Relaxed crystal structures

Gd2In (P63/mmc), relaxed in PBE:
{"group": "P6_3/mmc", "cell": {"a": 5.455, "c": 6.801}, "sites": [["Gd", "2a", 0, 0, 0], ["Gd", "2c", "1/3", "2/3", 0.25], ["In", "2d", "1/3", "2/3", 0.75]]}

GdCuSi (P63/mmc), relaxed in PBE:
{"group": "P6_3/mmc", "cell": {"a": 4.154, "c": 7.717}, "sites": [["Gd", "2a", 0, 0, 0], ["Cu", "2c", "1/3", "2/3", 0.25], ["Si", "2d", "1/3", "2/3", 0.75]]}

LiLaTe (P63/mmc), relaxed in PBE:
{"group": "P6_3/mmc", "cell": {"a": 4.435, "c": 8.944}, "sites": [["La", "2a", 0, 0, 0], ["Li", "2c", "1/3", "2/3", 0.25], ["Te", "2d", "1/3", "2/3", 0.75]]}

LiLaAs (P63/mmc), relaxed in PBE:
{"group": "P6_3/mmc", "cell": {"a": 4.335, "c": 8.244}, "sites": [["La", "2a", 0, 0, 0], ["Li", "2c", "1/3", "2/3", 0.25], ["As", "2d", "1/3", "2/3", 0.75]]}

LiYAs (P63/mmc), relaxed in PBE:
{"group": "P6_3/mmc", "cell": {"a": 4.223, "c": 7.462}, "sites": [["Y", "2a", 0, 0, 0], ["Li", "2c", "1/3", "2/3", 0.25], ["As", "2d", "1/3", "2/3", 0.75]]}
